Relaxed structures: Hg0.25Mg0.75Te/Cd0.125Mg0.875Te on Hg0.25Mg0.75Te(110)

Each layer is strained to the substrate's lattice, and an alloy is one quasirandom cell.

Bulk Cd0.125Mg0.875Te, strained in its (110) plane (2 Cd, 14 Mg and 16 Te atoms), relaxed in r2SCAN+rVV10:
32
Lattice="9.1542 0 0 0 12.946 0 0 0 9.1272" pbc="T T T"
Mg 4.577 0.006 1.143
Te 6.865 4.858 1.143
Mg 4.58 6.476 1.14
Mg 9.151 6.476 1.141
Te 2.318 11.307 1.141
Te 6.832 11.302 1.142
Te 2.288 4.877 1.167
Cd 9.151 12.932 1.151
Te 4.577 1.622 3.423
Mg 2.289 3.231 3.42
Mg 6.861 3.241 3.424
Te -0.001 8.096 3.422
Te 4.578 8.092 3.423
Mg 2.289 9.704 3.427
Mg 6.865 9.704 3.427
Te 9.15 1.64 3.452
Te 2.289 4.881 5.672
Te 6.865 4.861 5.705
Mg 4.58 6.476 5.703
Mg 9.151 6.478 5.704
Te 2.29 11.328 5.705
Te 6.866 11.325 5.704
Mg 0.001 12.935 5.702
Mg 4.579 12.94 5.699
Te 4.609 1.6 7.982
Te 9.13 1.617 7.964
Cd 2.297 3.238 7.983
Mg 6.865 3.246 7.988
Te 0 8.094 7.987
Te 4.576 8.09 7.985
Mg 2.289 9.705 7.983
Mg 6.864 9.703 7.983

A superlattice of the two layers (4 Cd, 8 Hg, 52 Mg and 64 Te atoms), relaxed in r2SCAN:
128
Lattice="9.1542 0 0 0 12.946 0 0 0 36.5543" pbc="T T T"
Mg 4.582 0.01 1.13
Te 2.289 4.911 1.136
Te 6.865 4.885 1.099
Mg 4.585 6.489 1.136
Mg 9.147 6.489 1.136
Te 2.327 11.313 1.101
Te 6.814 11.282 1.138
Hg 9.144 12.927 1.117
Te 4.576 1.569 3.437
Hg 2.291 3.256 3.447
Hg 6.862 3.256 3.436
Te 4.629 8.056 3.44
Te 9.112 8.064 3.437
Hg 2.295 9.692 3.44
Mg 6.869 9.723 3.444
Te -0.001 1.588 3.455
Mg -0.001 6.48 5.733
Mg 4.577 6.478 5.734
Te 6.862 11.324 5.727
Mg 4.585 12.94 5.739
Mg 9.146 12.921 5.733
Te 2.289 4.892 5.778
Te 6.864 4.887 5.771
Te 2.292 11.348 5.762
Te 4.576 1.622 8.009
Te 9.151 1.649 7.962
Mg 2.295 3.226 8.018
Mg 6.856 3.227 8.014
Te 4.579 8.094 8.011
Te 9.149 8.098 8.012
Mg 2.287 9.684 8.001
Mg 6.864 9.701 8
Mg 4.584 0.016 10.286
Te 2.289 4.889 10.26
Te 6.866 4.884 10.259
Mg 0 6.48 10.293
Mg 4.578 6.48 10.293
Te 2.33 11.316 10.263
Te 6.818 11.293 10.291
Hg 9.149 12.931 10.276
Te 0 1.592 12.614
Te 4.577 1.57 12.596
Hg 2.293 3.26 12.594
Hg 6.862 3.259 12.596
Te 4.63 8.057 12.592
Te 9.113 8.064 12.59
Hg 2.296 9.693 12.6
Mg 6.87 9.725 12.595
Te 2.29 4.895 14.925
Te 6.866 4.89 14.931
Mg 0.001 6.483 14.886
Mg 4.578 6.481 14.887
Te 2.292 11.349 14.923
Te 6.864 11.324 14.882
Mg 4.586 12.941 14.897
Mg 9.147 12.926 14.894
Te 0 1.643 17.133
Te 4.578 1.623 17.167
Mg 2.294 3.231 17.165
Mg 6.861 3.232 17.174
Te 4.579 8.093 17.168
Te 9.153 8.097 17.169
Mg 2.29 9.692 17.168
Mg 6.865 9.701 17.157
Mg 4.576 0.01 19.446
Te 2.289 4.859 19.438
Te 6.865 4.859 19.448
Mg 0 6.468 19.442
Mg 4.577 6.469 19.442
Te 2.322 11.306 19.448
Te 6.83 11.307 19.441
Cd 9.153 12.938 19.449
Te 4.578 1.623 21.725
Mg 2.295 3.237 21.712
Mg 6.858 3.244 21.727
Te -0.001 8.095 21.718
Te 4.579 8.091 21.719
Mg 2.29 9.699 21.731
Mg 6.865 9.7 21.724
Te 9.152 1.648 21.755
Te 2.29 4.89 23.962
Te 6.865 4.865 24.003
Mg 4.584 6.479 23.999
Mg 9.148 6.48 23.999
Te 2.291 11.326 24.002
Te 6.865 11.322 23.997
Mg 0 12.927 23.995
Mg 4.579 12.936 23.994
Te 4.612 1.597 26.278
Te 9.124 1.619 26.251
Cd 2.297 3.242 26.275
Mg 6.861 3.253 26.283
Te -0.001 8.094 26.281
Te 4.577 8.09 26.279
Mg 2.289 9.7 26.275
Mg 6.864 9.7 26.273
Mg 4.577 0.003 28.568
Te 2.289 4.885 28.591
Te 6.865 4.861 28.564
Mg 4.584 6.479 28.562
Mg 9.148 6.478 28.562
Te 2.321 11.302 28.562
Te 6.828 11.296 28.563
Cd 9.15 12.931 28.569
Te 4.578 1.621 30.843
Mg 2.294 3.231 30.838
Mg 6.858 3.242 30.842
Te 4.579 8.092 30.843
Te 9.152 8.097 30.842
Mg 2.29 9.699 30.848
Te 9.151 1.644 30.873
Mg 6.864 9.699 30.85
Te 2.29 4.89 33.083
Te 6.864 4.863 33.119
Mg 4.584 6.477 33.121
Mg 9.147 6.478 33.121
Te 2.291 11.326 33.119
Te 6.863 11.323 33.121
Mg -0.001 12.922 33.111
Mg 4.578 12.936 33.114
Te 4.609 1.597 35.397
Te 9.123 1.628 35.356
Cd 2.298 3.243 35.4
Mg 6.856 3.249 35.399
Te 4.576 8.09 35.399
Te 9.15 8.094 35.401
Mg 2.286 9.692 35.386
Mg 6.863 9.699 35.395
